Relaxed point defects in HfK2Te3 (C2/m)

Each is one defect in a periodic cell, named by the atoms that it adds and removes. Nearby atoms may have rearranged, and its site needn't be the most stable one. Unless it was free, the lattice is the bulk crystal's, which may come from another functional.

Te in place of one Hf atom (Hf7K16Te25, charge -4), relaxed in r2SCAN+rVV10:
48
Lattice="-6.4403 -6.6756 8.0455 -6.4403 6.6756 8.0455 -8.9547 -6.6756 -8.0002" pbc="T T T"
K -10.407 -6.532 -4.118
K -6.547 -4.743 -4.039
Te -9.15 -4.082 -1.653
Te -5.31 -2.474 -1.651
Te -12.473 -6.603 -1.605
Te -12.993 -2.569 -1.554
Hf -11.38 -8.914 -0.2
Te -15.087 -11.329 -0.06
Hf -7.712 -2.199 0.04
K -7.707 -6.532 0.088
Hf -11.538 -4.425 0.067
Hf -15.387 -2.43 0.205
K -3.714 0.038 0.159
Te -13.691 -9.234 1.559
Te -6.746 0.041 1.635
Te -10.532 -6.665 1.653
Te -13.87 -4.475 1.703
Te -6.262 -4.039 1.725
Te -10.108 -2.463 1.67
Te -14.423 -0.604 1.981
K -9.174 0.127 3.948
K -16.665 -8.576 4.049
K -16.336 -4.595 3.955
K -12.83 -6.82 4.08
K -8.959 -4.766 4.071
K -12.591 -2.239 4.116
K -5.312 2.103 4.068
K -5.447 -1.905 4.217
Te -18.836 -3.876 5.945
Te -8.363 -2.317 6.15
Te -15.308 -2.37 6.351
Te -7.924 2.376 6.399
Te -7.357 -6.968 6.48
Te -15.172 -6.634 6.512
Te -11.734 -4.308 6.482
Te -11.401 0.09 6.466
K -18.304 -6.488 8.028
K -6.491 -0.257 7.978
Hf -10.301 2.24 8.009
Hf -14.126 -4.293 8.074
Hf -10.331 -2.267 8.086
Te -16.528 -4.156 9.661
Te -9.376 0.047 9.662
Te -8.91 4.052 9.748
Te -12.826 -2.4 9.752
Te -9.188 -3.941 9.957
K -15.474 -2.078 12.095
K -11.493 0.183 12.211

Te in place of one Hf atom (Hf7K16Te25, charge -1, atomic moments summing to 0.6 μB), relaxed in r2SCAN+rVV10:
48
Lattice="-6.4403 -6.6756 8.0455 -6.4403 6.6756 8.0455 -8.9547 -6.6756 -8.0002" pbc="T T T"
K -10.281 -6.626 -4.034
K -6.418 -4.709 -4.011
Te -12.743 -10.743 -1.858
Te -9.157 -4.1 -1.661
Te -5.31 -2.512 -1.656
Te -12.483 -6.638 -1.597
Te -12.998 -2.56 -1.639
Hf -11.505 -8.967 -0.1
K -7.698 -6.61 0.007
Hf -11.529 -4.417 0.013
Hf -7.698 -2.234 0.015
K -3.818 0.031 0.063
Te -10.594 -6.681 1.601
Te -6.762 0.027 1.606
Te -13.838 -9.192 1.656
Te -13.909 -4.208 1.703
Te -6.234 -4.102 1.685
Te -10.088 -2.514 1.68
Te -14.396 -0.187 1.679
K -16.617 -8.598 4.024
K -16.562 -4.656 4.008
K -8.976 -4.709 4.029
K -5.211 -1.924 4.045
K -9.045 0.004 3.995
K -12.785 -6.665 4.077
K -12.775 -2.046 4.07
K -5.281 2.021 4.057
Te -7.434 -6.865 6.385
Te -11.743 -4.16 6.428
Te -15.497 -2.462 6.35
Te -8.003 -2.522 6.413
Te -7.923 2.473 6.364
Te -15.072 -6.65 6.461
Te -11.243 -0.002 6.466
K -18.015 -6.652 8.003
Te -6.445 -4.536 8.032
K -6.439 -0.043 8.027
Hf -10.302 2.266 8.049
Hf -6.437 4.328 8.034
Hf -14.137 -4.351 8.051
Hf -10.335 -2.283 8.173
Te -16.53 -4.17 9.68
Te -9.349 0.042 9.661
Te -8.834 4.118 9.703
Te -12.786 -2.459 9.756
Te -9.095 -4.057 9.932
K -15.511 -2.049 12.04
K -11.547 0.032 12.101

Te in place of one Hf atom (Hf7K16Te25, charge -3, atomic moments summing to 0.6 μB), relaxed in r2SCAN+rVV10:
48
Lattice="-6.4403 -6.6756 8.0455 -6.4403 6.6756 8.0455 -8.9547 -6.6756 -8.0002" pbc="T T T"
K -10.355 -6.611 -4.072
K -6.46 -4.733 -3.978
Te -12.49 -6.61 -1.588
Te -9.155 -4.081 -1.646
Te -12.992 -2.555 -1.602
Te -5.298 -2.486 -1.639
Hf -11.458 -8.952 -0.174
Te -15.331 -11.349 0.022
Hf -7.703 -2.209 0.024
K -15.398 -6.816 0.06
K -7.692 -6.551 0.052
Hf -11.551 -4.402 0.054
Hf -15.414 -2.382 0.084
K -3.75 0.071 0.126
Te -13.755 -9.28 1.603
Te -10.556 -6.671 1.613
Te -6.752 0.048 1.616
Te -13.882 -4.306 1.714
Te -6.244 -4.059 1.698
Te -10.103 -2.459 1.679
Te -14.421 -0.317 1.746
K -8.983 -4.722 4.036
K -16.399 -4.616 3.957
K -9.058 -0.027 4.031
K -16.654 -8.58 4.059
K -12.797 -6.763 4.057
K -12.721 -2.099 4.073
K -5.308 -1.886 4.105
K -5.379 2.071 4.114
Te -18.923 -3.931 5.974
Te -7.443 -6.97 6.381
Te -8.074 -2.562 6.43
Te -15.379 -2.393 6.353
Te -7.936 2.376 6.372
Te -15.1 -6.632 6.473
Te -11.731 -4.21 6.451
Te -11.294 0 6.487
K -18.14 -6.546 7.961
Hf -10.271 2.246 8.023
Hf -14.126 -4.301 8.068
Hf -10.329 -2.307 8.209
Te -16.533 -4.176 9.657
Te -9.361 0.047 9.688
Te -8.877 4.096 9.72
Te -12.845 -2.415 9.768
Te -9.282 -3.986 10.089
K -15.519 -2.094 12.055
K -11.525 0.148 12.171

K in place of one Te atom (Hf8K17Te23, charge +1), relaxed in r2SCAN+rVV10:
48
Lattice="-6.4403 -6.6756 8.0455 -6.4403 6.6756 8.0455 -8.9547 -6.6756 -8.0002" pbc="T T T"
K -10.238 -6.692 -4.069
K -6.506 -5.1 -3.617
Te -5.305 -2.539 -1.759
Te -12.466 -6.62 -1.685
Te -9.173 -4.124 -1.695
Te -13.139 -2.526 -1.625
Te -13.219 -10.496 -1.118
Hf -11.079 -8.8 -0.377
Hf -11.601 -4.356 -0.051
Hf -7.682 -2.254 -0.001
K -7.722 -6.62 0.096
Hf -15.445 -2.284 0.14
K -3.877 0.003 0.128
Te -10.778 -6.77 1.581
Te -10.093 -2.537 1.613
Te -6.808 0.002 1.597
Te -14.45 0.059 1.582
Te -13.949 -4.206 1.706
Te -6.232 -4.103 1.66
K -13.557 -9.483 2.177
K -8.978 -4.718 3.921
K -16.585 -4.675 3.989
K -12.613 -2.06 3.957
K -9.047 0.077 4.021
K -5.182 1.984 3.976
K -5.177 -2.021 4.068
K -17.061 -8.542 4.338
K -12.625 -6.348 4.306
Te -15.281 -2.461 6.144
Te -7.564 -6.892 6.297
Te -7.98 -2.509 6.274
Te -15.088 -6.654 6.421
Te -7.883 2.496 6.407
Te -11.646 -4.146 6.515
Te -11.2 -0.047 6.586
Hf -6.829 -4.686 7.726
K -18.027 -6.657 7.972
K -6.398 -0.086 7.961
Hf -10.242 2.296 8.017
Hf -14.149 -4.367 8.092
Hf -10.24 -2.287 8.113
Te -16.629 -4.122 9.613
Te -12.693 -2.49 9.741
Te -9.256 0.028 9.684
Te -8.592 -4.027 9.818
Te -8.881 4.151 9.772
K -15.47 -2.135 11.976
K -11.651 0.057 11.993

K in place of one Te atom (Hf8K17Te23, charge +3), loosely relaxed in r2SCAN+rVV10:
48
Lattice="-6.4403 -6.6756 8.0455 -6.4403 6.6756 8.0455 -8.9547 -6.6756 -8.0002" pbc="T T T"
K -10.248 -6.649 -4.014
K -6.426 -4.883 -3.802
Te -9.186 -4.152 -1.667
Te -5.329 -2.511 -1.681
Te -12.469 -6.717 -1.585
Te -13.15 -2.565 -1.553
Te -13.124 -10.63 -1.21
Hf -11.059 -8.88 -0.31
Hf -11.57 -4.386 -0.007
Hf -7.698 -2.268 -0.02
K -7.688 -6.626 0.127
K -3.883 0.03 0.147
Hf -15.475 -2.345 0.169
Te -10.761 -6.795 1.608
Te -10.089 -2.576 1.648
Te -14.461 0.034 1.606
Te -6.812 -0.01 1.644
Te -13.975 -4.268 1.719
Te -6.228 -4.086 1.691
K -14.071 -8.813 1.88
K -12.665 -2.02 3.929
K -16.616 -4.681 4.047
K -8.966 -4.709 3.952
K -5.155 1.944 4.039
K -5.139 -2.034 4.081
K -9.033 -0.002 4.053
K -12.579 -6.346 4.345
K -17.109 -8.572 4.39
Te -15.287 -2.458 6.205
Te -7.569 -6.878 6.31
Te -15.06 -6.66 6.442
Te -7.919 -2.599 6.387
Te -7.994 2.627 6.369
Te -11.655 -4.07 6.496
Te -11.202 -0.007 6.546
K -6.546 0.119 7.737
Hf -6.718 -4.782 7.772
K -17.989 -6.706 8.036
Hf -14.044 -4.439 8.111
Hf -10.307 2.303 8.081
Hf -10.253 -2.201 8.151
Te -16.572 -4.114 9.611
Te -9.237 0.039 9.702
Te -8.584 -4.042 9.791
Te -12.639 -2.537 9.785
Te -8.864 4.161 9.801
K -15.508 -2.066 11.963
K -11.634 0.045 12.016

K in place of one Te atom (Hf8K17Te23, charge +2, atomic moments summing to 0.6 μB), relaxed in r2SCAN+rVV10:
48
Lattice="-6.4403 -6.6756 8.0455 -6.4403 6.6756 8.0455 -8.9547 -6.6756 -8.0002" pbc="T T T"
K -10.253 -6.687 -4.079
K -6.553 -5.106 -3.603
Te -5.323 -2.555 -1.758
Te -12.461 -6.624 -1.672
Te -9.199 -4.136 -1.682
Te -13.131 -2.525 -1.608
Te -13.189 -10.519 -1.171
Hf -11.086 -8.802 -0.382
Hf -11.596 -4.354 -0.035
Hf -7.688 -2.255 -0.031
K -7.714 -6.623 0.118
Hf -15.449 -2.29 0.129
K -3.89 0.002 0.112
Te -10.788 -6.776 1.584
Te -10.084 -2.54 1.612
Te -6.821 0.003 1.608
Te -14.447 0.06 1.587
Te -13.957 -4.203 1.699
Te -6.219 -4.08 1.654
K -13.561 -9.473 2.156
K -8.974 -4.721 3.913
K -12.621 -2.043 3.931
K -16.598 -4.669 4.004
K -9.049 0.063 4.027
K -5.183 1.975 4.005
K -5.168 -2.004 4.062
K -17.059 -8.548 4.332
K -12.622 -6.341 4.305
Te -15.275 -2.456 6.156
Te -7.554 -6.882 6.295
Te -7.989 -2.544 6.307
Te -15.078 -6.654 6.42
Te -7.9 2.5 6.413
Te -11.655 -4.109 6.499
Te -11.196 -0.05 6.566
Hf -6.784 -4.691 7.743
K -18.013 -6.654 7.985
K -6.407 -0.085 7.958
Hf -10.26 2.28 8.035
Hf -14.101 -4.402 8.073
Hf -10.256 -2.251 8.143
Te -16.593 -4.088 9.58
Te -9.261 0.033 9.691
Te -8.61 -4.036 9.798
Te -12.675 -2.516 9.752
Te -8.865 4.156 9.756
K -15.485 -2.129 11.995
K -11.647 0.061 11.998

K in place of one Hf atom (Hf7K17Te24, charge -3), relaxed in r2SCAN+rVV10:
48
Lattice="-6.4403 -6.6756 8.0455 -6.4403 6.6756 8.0455 -8.9547 -6.6756 -8.0002" pbc="T T T"
K -10.314 -6.63 -4.053
K -6.493 -4.734 -4
Te -9.164 -4.083 -1.655
Te -12.475 -6.651 -1.574
Te -12.995 -2.574 -1.616
Te -5.311 -2.512 -1.648
Hf -11.598 -8.963 0.004
K -7.698 -6.574 0.029
Hf -7.698 -2.239 0.023
Hf -11.552 -4.438 0.082
K -3.78 0.004 0.086
Te -10.495 -6.632 1.62
Te -6.767 0.026 1.625
Te -13.92 -4.311 1.664
Te -6.227 -4.078 1.699
Te -10.088 -2.512 1.692
Te -14.344 -0.346 1.827
Te -13.658 -8.987 1.905
K -16.584 -8.602 3.998
K -8.912 -4.736 4.046
K -16.511 -4.626 4.015
K -9.145 0.084 3.966
K -12.697 -6.598 4.122
K -12.736 -2.159 4.103
K -5.259 -1.927 4.104
K -5.322 2.044 4.071
Te -19.113 -4.059 6.177
Te -8.187 -2.308 6.178
Te -7.494 -7.025 6.257
Te -15.483 -2.431 6.411
Te -7.913 2.363 6.419
Te -15.07 -6.648 6.466
Te -11.717 -4.215 6.469
Te -11.348 0.047 6.472
K -18.055 -6.671 8.005
K -6.444 -4.435 8.038
K -6.443 -0.172 8.045
Hf -10.282 2.239 8
Hf -6.444 4.44 8.046
Hf -14.138 -4.319 8.066
Hf -10.239 -2.282 8.088
Te -16.558 -4.215 9.665
Te -12.79 -2.437 9.726
Te -9.357 0.033 9.666
Te -8.844 4.097 9.706
Te -9.16 -4.055 9.957
K -15.534 -2.159 12.025
K -11.525 0.045 12.136

Hf in place of one Te atom (Hf9K16Te23, charge +2, atomic moments summing to 1.1 μB), loosely relaxed in r2SCAN+rVV10:
48
Lattice="-6.4403 -6.6756 8.0455 -6.4403 6.6756 8.0455 -8.9547 -6.6756 -8.0002" pbc="T T T"
K -10.233 -6.591 -4.028
K -6.62 -4.767 -3.475
Te -12.561 -6.519 -1.653
Te -13.134 -10.622 -1.578
Te -9.225 -4.081 -1.562
Te -13.104 -2.533 -1.621
Te -5.264 -2.485 -1.569
Hf -11.286 -8.653 -0.323
K -7.694 -6.595 0.095
Hf -11.6 -4.34 0.075
Hf -7.682 -2.224 0.058
K -3.898 0.06 0.114
K -15.187 -7.041 0.383
Hf -13.08 -10.607 1.221
Te -10.664 -6.677 1.602
Te -6.847 0.091 1.616
Te -6.22 -4.08 1.749
Te -10.092 -2.493 1.708
Te -14.306 0.258 1.666
Te -13.966 -4.141 1.758
K -8.997 -4.71 4.016
K -12.71 -1.936 3.979
K -5.215 -1.832 4
K -9.113 0.055 3.998
K -5.223 2.032 4.001
K -12.723 -6.632 4.149
K -16.672 -4.659 4.056
K -16.816 -8.633 4.19
Te -15.402 -2.441 6.229
Te -8.009 -2.399 6.307
Te -7.486 -6.838 6.425
Te -15.032 -6.637 6.434
Te -11.708 -4.101 6.402
Te -11.217 0.038 6.55
Te -7.855 2.327 6.491
Hf -6.779 -4.466 7.764
K -17.935 -6.765 7.863
Hf -14.091 -4.354 7.97
Hf -6.529 4.25 8.001
Hf -10.324 -2.214 8.107
Hf -10.278 2.283 8.158
Te -16.714 -4.089 9.615
Te -8.778 -4.058 9.741
Te -12.75 -2.507 9.729
Te -9.321 0.015 9.732
Te -8.8 4.214 9.762
K -15.501 -2.155 12.126
K -11.66 0.016 12.058

Hf in place of one Te atom (Hf9K16Te23, charge +4), relaxed in r2SCAN+rVV10:
48
Lattice="-6.4403 -6.6756 8.0455 -6.4403 6.6756 8.0455 -8.9547 -6.6756 -8.0002" pbc="T T T"
Te -9.351 -5.309 -6.06
K -6.53 -4.356 -3.989
K -10.149 -7.149 -3.64
Te -9.217 -4.082 -1.644
Te -12.538 -6.645 -1.549
Te -5.256 -2.351 -1.511
Te -13.129 -2.235 -1.499
Hf -14.978 -10.259 -0.057
K -7.777 -6.644 0.044
Hf -11.538 -4.364 0.015
Hf -7.69 -2.244 0.042
Hf -11.373 -8.799 0.113
K -11.248 -0.103 0.24
K -3.683 0.378 0.506
Te -10.574 -6.572 1.64
Te -13.949 -4.154 1.724
Te -6.771 -0.026 1.73
Te -13.769 -8.679 1.802
Te -6.287 -4.143 1.751
Te -10.067 -2.655 1.771
K -16.801 -8.829 3.895
K -16.611 -4.83 4.03
K -9.13 -0.129 3.993
K -8.976 -4.67 4.121
K -12.845 -2.04 4.066
K -5.128 -2.05 4.106
K -12.675 -6.469 4.205
K -5.317 2.055 4.215
Te -8.154 2.359 6.187
Te -7.849 -7.015 6.266
Te -11.499 0.231 6.306
Te -15.023 -6.711 6.464
Te -19.317 -4.455 6.487
Te -11.717 -4.122 6.492
Te -15.557 -2.654 6.484
Te -8.129 -2.488 6.567
Hf -21.209 -6.565 7.863
Hf -10.675 -1.854 7.861
Hf -6.672 3.88 7.916
K -6.554 0.125 7.991
Hf -14.113 -4.519 8.147
Hf -10.457 2.341 8.128
Te -9.435 -0.026 9.619
Te -16.578 -4.157 9.746
Te -8.826 4.1 9.743
Te -12.664 -2.534 9.766
K -15.626 -2.061 11.934
K -11.766 -0.015 11.964

Hf in place of one Te atom (Hf9K16Te23, charge +6), relaxed in r2SCAN+rVV10:
48
Lattice="-6.4403 -6.6756 8.0455 -6.4403 6.6756 8.0455 -8.9547 -6.6756 -8.0002" pbc="T T T"
K -10.122 -6.674 -4.014
K -6.37 -4.627 -3.81
Te -13.088 -11.014 -1.746
Te -9.206 -4.107 -1.658
Te -5.247 -2.508 -1.575
Te -12.435 -6.672 -1.511
Te -13.061 -2.228 -1.472
Hf -7.656 -2.263 0.015
Hf -11.306 -8.811 0.082
Hf -11.331 -4.553 0.145
K -15.272 -6.729 0.256
K -4.079 0.004 0.258
K -10.874 0.009 0.367
Te -13.841 -9.523 1.596
Te -10.431 -6.7 1.719
Te -13.872 -4.053 1.69
Te -6.96 0.014 1.675
Te -6.285 -4.127 1.75
Te -10.019 -2.698 1.81
K -16.596 -8.589 4.035
K -16.61 -4.786 4.032
K -5.198 -1.889 4.035
K -9.197 0.044 3.976
K -12.714 -6.693 4.06
K -5.161 1.999 4.111
K -8.955 -4.716 4.193
K -12.777 -2.064 4.177
Te -15.619 -2.567 6.345
Te -8.004 -2.225 6.278
Te -14.915 -6.682 6.394
Te -7.946 2.258 6.356
Te -11.688 -4.168 6.453
Te -11.268 0.011 6.502
Te -7.518 -6.678 6.985
Hf -20.321 -6.546 7.504
Hf -14.088 -4.414 8.033
Hf -6.876 -3.896 8.001
K -14.129 0.002 8.016
Hf -10.472 -2.189 8.145
Hf -6.766 3.905 8.083
Hf -10.446 2.205 8.161
Te -9.349 -0.008 9.682
Te -8.906 -4.118 9.79
Te -16.46 -3.957 9.836
Te -12.739 -2.552 9.783
Te -8.87 4.14 9.806
K -11.846 -0.018 11.821
K -15.404 -1.983 12.266

Hf in place of one Te atom (Hf9K16Te23, charge -2), relaxed in r2SCAN+rVV10:
48
Lattice="-6.4403 -6.6756 8.0455 -6.4403 6.6756 8.0455 -8.9547 -6.6756 -8.0002" pbc="T T T"
K -10.235 -6.599 -4.027
K -6.605 -4.781 -3.552
Te -12.559 -6.529 -1.661
Te -13.07 -10.785 -1.599
Te -9.204 -4.09 -1.566
Te -13.059 -2.467 -1.647
Te -5.274 -2.488 -1.599
Hf -11.308 -8.741 -0.264
K -7.724 -6.62 0.076
Hf -11.628 -4.38 0.059
Hf -7.673 -2.231 0.127
Hf -15.412 -2.102 0.105
K -15.196 -7.02 0.344
Hf -13.149 -10.37 1.238
Te -10.664 -6.666 1.642
Te -6.797 0.063 1.633
Te -14.325 0.182 1.64
Te -13.985 -4.145 1.712
Te -6.211 -4.114 1.729
Te -10.104 -2.489 1.721
K -9.021 -4.678 4.032
K -12.724 -1.989 3.982
K -5.187 2.067 3.997
K -16.734 -8.669 4.102
K -12.801 -6.606 4.12
K -16.707 -4.685 4.057
K -5.2 -1.928 4.062
K -9.032 0.095 4.066
Te -15.401 -2.451 6.164
Te -7.527 -6.794 6.332
Te -7.968 -2.427 6.31
Te -11.75 -4.136 6.415
Te -15.079 -6.656 6.46
Te -11.245 0.023 6.53
Te -7.785 2.419 6.521
Hf -6.683 -4.511 7.868
K -17.938 -6.748 7.973
Hf -14.308 -4.311 8.019
K -10.34 -6.625 8.11
Hf -10.299 -2.267 8.057
Hf -10.181 2.311 8.058
Te -16.695 -4.12 9.679
Te -8.867 -4.121 9.739
Te -12.778 -2.495 9.718
Te -9.327 -0.003 9.685
Te -8.827 4.233 9.795
K -15.486 -2.154 12.115
K -11.625 0.008 12.064

Hf in place of one Te atom (Hf9K16Te23, charge -4), relaxed in r2SCAN+rVV10:
48
Lattice="-6.4403 -6.6756 8.0455 -6.4403 6.6756 8.0455 -8.9547 -6.6756 -8.0002" pbc="T T T"
Hf -9.427 -6.713 -6.874
K -6.473 -4.718 -3.961
K -10.14 -6.558 -3.618
Te -12.802 -10.858 -1.719
Te -12.815 -2.508 -1.744
Te -5.293 -2.51 -1.668
Te -9.063 -4.146 -1.551
Te -12.545 -6.688 -1.525
K -15.382 -6.702 0.039
Hf -11.592 -4.4 0.048
Hf -7.647 -2.226 0.04
Hf -11.436 -9.011 0.055
K -11.947 -0.014 0.335
Te -10.54 -6.694 1.627
Te -6.72 0.007 1.648
Te -13.848 -9.163 1.729
Te -6.182 -4.133 1.728
Te -10.109 -2.511 1.711
Te -13.891 -4.207 1.771
K -16.579 -8.731 4.028
K -9.005 -4.687 4.027
K -16.613 -4.602 4.025
K -5.075 -1.976 4.025
K -9.067 -0.031 3.988
K -5.099 1.976 4.02
K -12.838 -6.681 4.116
K -12.838 -1.967 4.071
Te -7.946 -2.422 6.244
Te -7.946 2.385 6.244
Te -7.314 -6.685 6.395
Te -11.757 -4.142 6.427
Te -15.505 -2.444 6.376
Te -11.226 0.014 6.523
Te -15.241 -6.652 6.555
Hf -6.297 4.13 7.843
Hf -6.308 -4.175 7.875
K -10.363 -6.653 7.972
Hf -14.224 -4.345 8.064
Hf -10.169 -2.305 8.059
K -14.066 0.022 8.148
Hf -10.141 2.311 8.092
Te -8.685 -4.309 9.699
Te -9.243 -0.002 9.704
Te -8.698 4.306 9.674
Te -16.569 -4.217 9.826
Te -12.649 -2.531 9.761
K -15.399 -2.007 12.062
K -11.509 0.002 12.076

Hf in place of one Te atom (Hf9K16Te23, charge +3, atomic moments summing to 0.5 μB), loosely relaxed in r2SCAN+rVV10:
48
Lattice="-6.4403 -6.6756 8.0455 -6.4403 6.6756 8.0455 -8.9547 -6.6756 -8.0002" pbc="T T T"
K -10.241 -6.59 -4.03
K -6.621 -4.773 -3.46
Te -12.559 -6.519 -1.651
Te -9.231 -4.08 -1.573
Te -13.121 -2.533 -1.627
Te -5.267 -2.484 -1.578
Te -13.155 -10.576 -1.515
Hf -11.255 -8.612 -0.31
Hf -7.689 -2.221 0.035
K -7.687 -6.578 0.109
Hf -11.597 -4.326 0.066
K -3.909 0.045 0.128
K -15.183 -7.039 0.396
Hf -13.056 -10.645 1.234
Te -10.658 -6.657 1.608
Te -6.873 0.107 1.611
Te -6.217 -4.057 1.745
Te -10.085 -2.505 1.704
Te -14.3 0.287 1.679
Te -13.962 -4.132 1.75
K -8.963 -4.71 4.007
K -16.639 -4.646 4.04
K -12.695 -1.937 3.978
K -5.204 -1.813 3.982
K -9.123 0.011 4.004
K -5.241 2.026 4.003
K -12.721 -6.627 4.143
K -16.83 -8.623 4.196
Te -15.398 -2.42 6.243
Te -8.003 -2.41 6.327
Te -7.486 -6.839 6.448
Te -15.029 -6.615 6.42
Te -11.672 -4.11 6.381
Te -7.87 2.284 6.463
Te -11.222 0.032 6.552
Hf -6.844 -4.479 7.794
K -17.923 -6.789 7.862
Hf -13.998 -4.369 7.924
Hf -6.554 4.173 7.967
Hf -10.33 -2.188 8.129
Hf -10.292 2.283 8.156
Te -16.735 -4.083 9.608
Te -12.75 -2.513 9.723
Te -9.323 0.02 9.737
Te -8.794 4.203 9.749
Te -8.807 -4.064 9.76
K -11.68 0.003 12.045
K -15.505 -2.153 12.127

Hf in place of one Te atom (Hf9K16Te23, charge +1, atomic moments summing to 0.6 μB), loosely relaxed in r2SCAN+rVV10:
48
Lattice="-6.4403 -6.6756 8.0455 -6.4403 6.6756 8.0455 -8.9547 -6.6756 -8.0002" pbc="T T T"
K -10.236 -6.597 -4.029
K -6.62 -4.794 -3.504
Te -12.563 -6.514 -1.655
Te -13.101 -10.674 -1.58
Te -9.219 -4.086 -1.561
Te -13.071 -2.518 -1.618
Te -5.263 -2.509 -1.584
Hf -11.324 -8.652 -0.274
K -7.689 -6.612 0.075
Hf -11.597 -4.346 0.079
Hf -7.672 -2.231 0.069
K -15.196 -7.036 0.368
Hf -13.166 -10.462 1.264
Te -10.632 -6.654 1.621
Te -6.819 0.07 1.618
Te -14.319 0.224 1.642
Te -13.97 -4.146 1.748
Te -6.213 -4.098 1.733
Te -10.087 -2.49 1.711
K -9.011 -4.698 4.029
K -12.727 -1.956 3.98
K -5.198 -1.879 4.021
K -9.077 0.079 4.01
K -5.224 2.041 4.015
K -16.737 -8.646 4.133
K -12.765 -6.681 4.108
K -16.699 -4.67 4.055
Te -15.435 -2.461 6.229
Te -8.004 -2.402 6.301
Te -7.48 -6.813 6.387
Te -15.038 -6.654 6.442
Te -11.748 -4.112 6.4
Te -11.207 0.031 6.531
Te -7.822 2.384 6.529
Hf -6.759 -4.445 7.804
K -17.935 -6.747 7.906
Hf -14.188 -4.353 8.006
Hf -6.472 4.385 8.049
K -10.34 -6.622 8.11
Hf -10.338 -2.245 8.078
Hf -10.24 2.282 8.135
Te -16.714 -4.11 9.624
Te -8.821 -4.079 9.74
Te -12.756 -2.516 9.726
Te -9.326 0.002 9.711
Te -8.799 4.231 9.763
K -15.493 -2.16 12.122
K -11.632 0.023 12.067

Hf in place of one Te atom (Hf9K16Te23, charge +5, atomic moments summing to 0.6 μB), loosely relaxed in r2SCAN+rVV10:
48
Lattice="-6.4403 -6.6756 8.0455 -6.4403 6.6756 8.0455 -8.9547 -6.6756 -8.0002" pbc="T T T"
K -10.116 -6.682 -4.011
K -6.352 -4.6 -3.867
Te -9.175 -4.144 -1.67
Te -5.288 -2.471 -1.604
Te -12.414 -6.673 -1.493
Te -12.903 -10.811 -1.415
Te -12.909 -2.533 -1.432
Hf -7.735 -2.204 -0.014
Hf -11.307 -8.774 0.173
K -15.323 -6.671 0.212
Hf -11.31 -4.57 0.161
K -4.008 0.001 0.23
K -11.321 0.013 0.74
Te -13.861 -9.23 1.735
Te -13.86 -4.109 1.73
Te -6.255 -4.014 1.665
Te -6.888 -0.003 1.667
Te -10.461 -6.668 1.848
Te -9.987 -2.7 1.818
K -16.681 -8.602 4.042
K -16.686 -4.746 4.038
K -9.069 -0.001 4.046
K -5.127 -1.97 4.079
K -5.139 1.96 4.081
K -12.884 -6.67 4.166
K -12.797 -2.075 4.184
K -8.997 -4.699 4.267
Te -11.721 -4.2 6.445
Te -15.619 -2.539 6.379
Te -7.903 -2.317 6.357
Te -7.908 2.319 6.351
Te -15.27 -6.671 6.508
Te -11.265 0.001 6.476
Hf -20.191 -6.673 6.573
Te -7.397 -6.671 6.987
Hf -14.161 -4.472 8.034
Hf -6.661 -3.939 8.091
Hf -10.4 -2.229 8.098
K -14.134 -0.003 8.053
Hf -10.403 2.237 8.09
Hf -6.664 3.944 8.081
Te -12.692 -2.659 9.717
Te -9.401 0.002 9.684
Te -8.817 -4.142 9.772
Te -8.82 4.144 9.765
Te -16.41 -3.96 9.871
K -12.167 0.002 11.406
K -15.439 -1.961 12.32

Hf in place of one Te atom (Hf9K16Te23, charge -1, atomic moments summing to 1.6 μB), relaxed in r2SCAN+rVV10:
48
Lattice="-6.4403 -6.6756 8.0455 -6.4403 6.6756 8.0455 -8.9547 -6.6756 -8.0002" pbc="T T T"
K -10.216 -6.604 -4.02
K -6.58 -4.741 -3.559
Te -12.55 -6.522 -1.666
Te -13.097 -10.715 -1.636
Te -9.202 -4.085 -1.559
Te -13.072 -2.492 -1.623
Te -5.251 -2.499 -1.562
Hf -11.345 -8.72 -0.261
K -7.709 -6.615 0.066
Hf -11.613 -4.363 0.072
Hf -7.673 -2.23 0.095
Hf -15.415 -2.111 0.097
K -3.901 0.058 0.086
K -15.192 -7.035 0.337
Hf -13.215 -10.415 1.209
Te -10.636 -6.646 1.613
Te -6.815 0.066 1.633
Te -14.31 0.178 1.641
Te -13.975 -4.148 1.709
Te -6.204 -4.11 1.724
Te -10.1 -2.485 1.716
K -9.025 -4.688 4.03
K -12.732 -1.985 3.995
K -5.195 -1.884 4.025
K -5.212 2.07 4.001
K -16.724 -8.659 4.133
K -12.76 -6.665 4.105
K -16.707 -4.67 4.064
K -9.05 0.111 4.06
Te -15.427 -2.47 6.224
Te -7.543 -6.824 6.332
Te -7.992 -2.41 6.294
Te -15.035 -6.658 6.449
Te -11.76 -4.135 6.419
Te -11.233 0.026 6.543
Te -7.791 2.413 6.54
Hf -6.716 -4.501 7.811
K -17.932 -6.738 7.912
Hf -14.288 -4.318 8.072
Hf -10.284 -2.297 8.066
Hf -10.187 2.278 8.095
Te -16.733 -4.15 9.671
Te -12.765 -2.482 9.716
Te -9.314 -0.016 9.711
Te -8.826 -4.105 9.764
Te -8.817 4.237 9.788
K -15.502 -2.174 12.101
K -11.637 0.013 12.065
